Relaxed structures: P63/mmc CuScO2(11-20) on Fd-3m Si(110)

1 cell of CuScO2(11-20) on 3 of Si(110), with [1-100] along [001]; the film is strained by +1.3% and −2.4% in the plane and +0.3% along its normal. The learned potential PET-MAD placed the film on the substrate, for up to three pairs of terminations. DFT then relaxed up to 6 Å on each side of the interface, with the rest of the substrate held and the rest of the film rigid, and the same atoms of each slab alone.

The interface (24 Cu, 6 H, 48 O, 24 Sc and 72 Si atoms), relaxed in r2SCAN+rVV10:
174
Lattice="0 5.431 0 -11.5209 0 0 0 0 56" pbc="T T F"
H -11.513 2.223 7.291
H -7.673 2.223 7.291
H -3.832 2.223 7.291
H -9.589 4.58 7.291
H -5.749 4.58 7.291
H -1.909 4.58 7.291
Si -9.593 0.02 8.507
Si -5.753 0.02 8.507
Si -1.913 0.02 8.507
Si -11.513 1.355 8.508
Si -7.672 1.355 8.508
Si -3.832 1.355 8.508
Si -11.515 2.723 10.407
Si -7.675 2.723 10.407
Si -3.834 2.723 10.407
Si -9.594 4.077 10.406
Si -5.754 4.077 10.406
Si -1.914 4.077 10.406
Si -9.599 0.004 12.321
Si -5.758 0.004 12.321
Si -1.918 0.004 12.321
Si -11.517 1.359 12.319
Si -7.677 1.359 12.319
Si -3.836 1.359 12.319
Si -7.681 2.716 14.234
Si -3.84 2.716 14.234
Si 0 2.716 14.234
Si -9.601 4.073 14.234
Si -5.76 4.073 14.234
Si -1.92 4.073 14.234
Si -9.601 0 16.154
Si -5.76 0 16.154
Si -1.92 0 16.154
Si -7.681 1.358 16.154
Si -3.84 1.358 16.154
Si 0 1.358 16.154
Si -7.681 2.716 18.074
Si -3.84 2.716 18.074
Si 0 2.716 18.074
Si -9.601 4.073 18.074
Si -5.76 4.073 18.074
Si -1.92 4.073 18.074
Si -9.601 0 19.994
Si -5.76 0 19.994
Si -1.92 0 19.994
Si -7.681 1.358 19.994
Si -3.84 1.358 19.994
Si 0 1.358 19.994
Si -7.681 2.716 21.915
Si -3.84 2.716 21.915
Si 0 2.716 21.915
Si -9.601 4.073 21.915
Si -5.76 4.073 21.915
Si -1.92 4.073 21.915
Si -9.601 0 23.835
Si -5.76 0 23.835
Si -1.92 0 23.835
Si -7.681 1.358 23.835
Si -3.84 1.358 23.835
Si 0 1.358 23.835
Si -11.518 2.741 25.739
Si -5.757 4.047 25.741
Si -7.695 2.716 25.765
Si -3.819 2.716 25.764
Si -9.59 4.086 25.753
Si -1.924 4.086 25.752
Si -5.753 0.058 27.577
Si -11.513 1.357 27.622
Si -9.627 0.003 27.682
Si -1.879 0.005 27.678
Si -7.665 1.362 27.706
Si -3.84 1.364 27.707
Si -7.582 2.973 29.444
Si -3.919 2.976 29.444
Si -9.729 3.847 29.417
Si -1.773 3.852 29.416
Si -5.751 4.442 29.64
Si -11.51 2.335 29.735
O -9.603 4.464 30.996
O -1.9 4.475 30.992
O -7.605 2.44 31.102
O -3.895 2.443 31.1
Sc -8.446 0.607 31.337
Sc -3.084 0.597 31.34
Cu -5.749 2.327 31.58
Cu -11.512 4.149 31.835
Cu -5.755 5.044 31.875
Cu -11.511 1.72 31.954
O -9.6 1.411 32.75
O -1.905 1.401 32.739
Sc -2.564 3.349 32.78
Sc -8.922 3.355 32.785
O -3.95 5.048 32.808
O -7.558 5.059 32.8
Cu -5.746 2.512 34.249
O -7.59 2.478 34.298
O -3.902 2.472 34.302
Cu -11.507 4.161 34.269
Sc -8.551 0.621 34.398
Sc -2.943 0.616 34.396
O -9.658 4.274 34.456
O -1.836 4.27 34.456
Cu -11.506 1.524 36.018
O -9.66 1.52 35.967
O -1.83 1.515 35.965
Sc -8.606 3.335 35.986
Sc -2.888 3.329 35.985
O -7.559 5.158 36.016
O -3.932 5.154 36.018
Cu -5.745 5.134 36.099
Sc -8.623 0.62 37.589
Sc -2.863 0.615 37.589
O -7.582 2.441 37.589
Cu -5.745 2.442 37.588
O -3.907 2.431 37.59
Cu -11.505 4.241 37.588
O -9.668 4.228 37.589
O -1.821 4.228 37.589
Cu -11.505 1.525 39.2
O -9.668 1.513 39.201
O -1.821 1.513 39.201
Sc -8.623 3.335 39.201
Sc -2.863 3.33 39.201
O -3.907 5.146 39.201
O -7.582 5.156 39.201
Cu -5.745 5.158 39.199
Sc -8.623 0.62 40.812
Sc -2.863 0.615 40.812
O -7.582 2.441 40.812
Cu -5.745 2.442 40.811
O -3.907 2.431 40.813
Cu -11.505 4.241 40.811
O -9.668 4.228 40.813
O -1.821 4.228 40.812
Cu -11.505 1.525 42.423
O -9.668 1.513 42.424
O -1.821 1.513 42.424
Sc -8.623 3.335 42.424
Sc -2.863 3.33 42.424
O -3.907 5.146 42.424
O -7.582 5.156 42.424
Cu -5.745 5.158 42.422
Sc -8.623 0.62 44.035
Sc -2.863 0.615 44.036
O -7.582 2.441 44.035
Cu -5.745 2.442 44.034
O -3.907 2.431 44.036
Cu -11.505 4.241 44.034
O -9.668 4.228 44.036
O -1.821 4.228 44.035
O -9.661 1.515 45.63
O -1.827 1.513 45.63
Sc -8.624 3.334 45.588
Sc -2.862 3.33 45.587
O -3.9 5.148 45.631
O -7.588 5.151 45.629
Cu -11.504 1.52 45.655
Cu -5.743 5.143 45.655
O -7.573 2.437 47.23
O -3.913 2.435 47.233
Cu -5.743 2.478 47.17
Cu -11.504 4.189 47.175
O -9.675 4.229 47.235
O -1.813 4.226 47.231
Sc -8.619 0.617 47.328
Sc -2.862 0.616 47.33
Cu -11.502 1.636 48.608
Cu -5.741 5.036 48.611
Sc -8.622 3.333 48.674
Sc -2.859 3.331 48.675
O -9.69 1.646 48.764
O -1.794 1.646 48.764
O -7.553 5.014 48.762
O -3.929 5.012 48.764

The strained slab of P63/mmc CuScO2(11-20) alone (24 Cu, 48 O and 24 Sc atoms), relaxed in r2SCAN+rVV10:
96
Lattice="0 5.431 0 -11.5209 0 0 0 0 30.72" pbc="T T F"
O -7.569 2.346 6.604
O -3.947 2.345 6.604
O -9.707 4.423 6.603
O -1.808 4.422 6.605
Sc -8.641 0.671 6.696
Sc -2.877 0.668 6.697
Cu -5.758 2.343 6.737
Cu -11.518 4.428 6.738
Sc -8.637 3.386 8.028
Sc -2.879 3.384 8.029
O -9.692 1.566 8.141
O -1.826 1.562 8.142
O -7.587 5.208 8.14
O -3.931 5.205 8.14
Cu -11.519 1.506 8.21
Cu -5.759 5.263 8.209
O -7.599 2.488 9.73
Cu -5.76 2.467 9.7
O -3.92 2.485 9.73
O -9.681 4.286 9.728
O -1.838 4.283 9.731
Cu 0.001 4.305 9.699
Sc -8.639 0.671 9.778
Sc -2.88 0.668 9.778
O -9.689 1.566 11.342
O -1.831 1.563 11.343
Cu 0 1.556 11.339
Sc -8.642 3.387 11.318
Sc -2.88 3.383 11.319
O -7.592 5.207 11.343
Cu -5.76 5.208 11.339
O -3.929 5.203 11.342
Sc -8.64 0.673 12.941
Sc -2.879 0.667 12.941
O -7.599 2.493 12.941
Cu -5.761 2.495 12.94
O -3.924 2.484 12.942
O -9.684 4.281 12.941
O -1.838 4.281 12.941
Cu -0.001 4.293 12.94
O -9.684 1.565 14.553
O -1.838 1.565 14.553
Cu -0.001 1.578 14.552
Sc -8.64 3.388 14.553
Sc -2.879 3.383 14.553
O -7.599 5.209 14.553
Cu -5.761 5.21 14.551
O -3.924 5.199 14.553
Sc -8.64 0.673 16.164
Sc -2.879 0.667 16.164
O -7.599 2.493 16.164
Cu -5.761 2.495 16.163
O -3.924 2.484 16.165
O -9.684 4.281 16.165
O -1.838 4.281 16.164
Cu -0.001 4.293 16.163
O -9.684 1.565 17.776
O -1.838 1.565 17.776
Cu -0.001 1.578 17.775
Sc -8.64 3.388 17.776
Sc -2.879 3.383 17.776
O -7.599 5.209 17.776
Cu -5.761 5.21 17.774
O -3.924 5.199 17.776
Sc -8.64 0.673 19.387
Sc -2.879 0.667 19.387
O -7.599 2.493 19.387
Cu -5.761 2.495 19.386
O -3.924 2.484 19.388
O -9.684 4.281 19.387
O -1.838 4.281 19.387
Cu -0.001 4.293 19.386
Sc -8.641 3.387 20.94
Sc -2.879 3.382 20.939
O -9.678 1.568 20.982
O -1.843 1.565 20.982
Cu 0 1.573 21.007
O -7.604 5.204 20.981
Cu -5.76 5.196 21.007
O -3.916 5.201 20.983
Cu -5.759 2.531 22.521
Cu 0 4.242 22.527
O -7.589 2.49 22.582
O -3.93 2.487 22.585
O -9.691 4.282 22.587
O -1.829 4.279 22.583
Sc -8.636 0.67 22.68
Sc -2.878 0.669 22.682
Cu -11.518 1.688 23.96
Sc -8.639 3.385 24.026
Sc -2.876 3.384 24.027
Cu -5.758 5.088 23.963
O -9.707 1.698 24.116
O -1.811 1.699 24.116
O -7.57 5.066 24.114
O -3.945 5.065 24.116
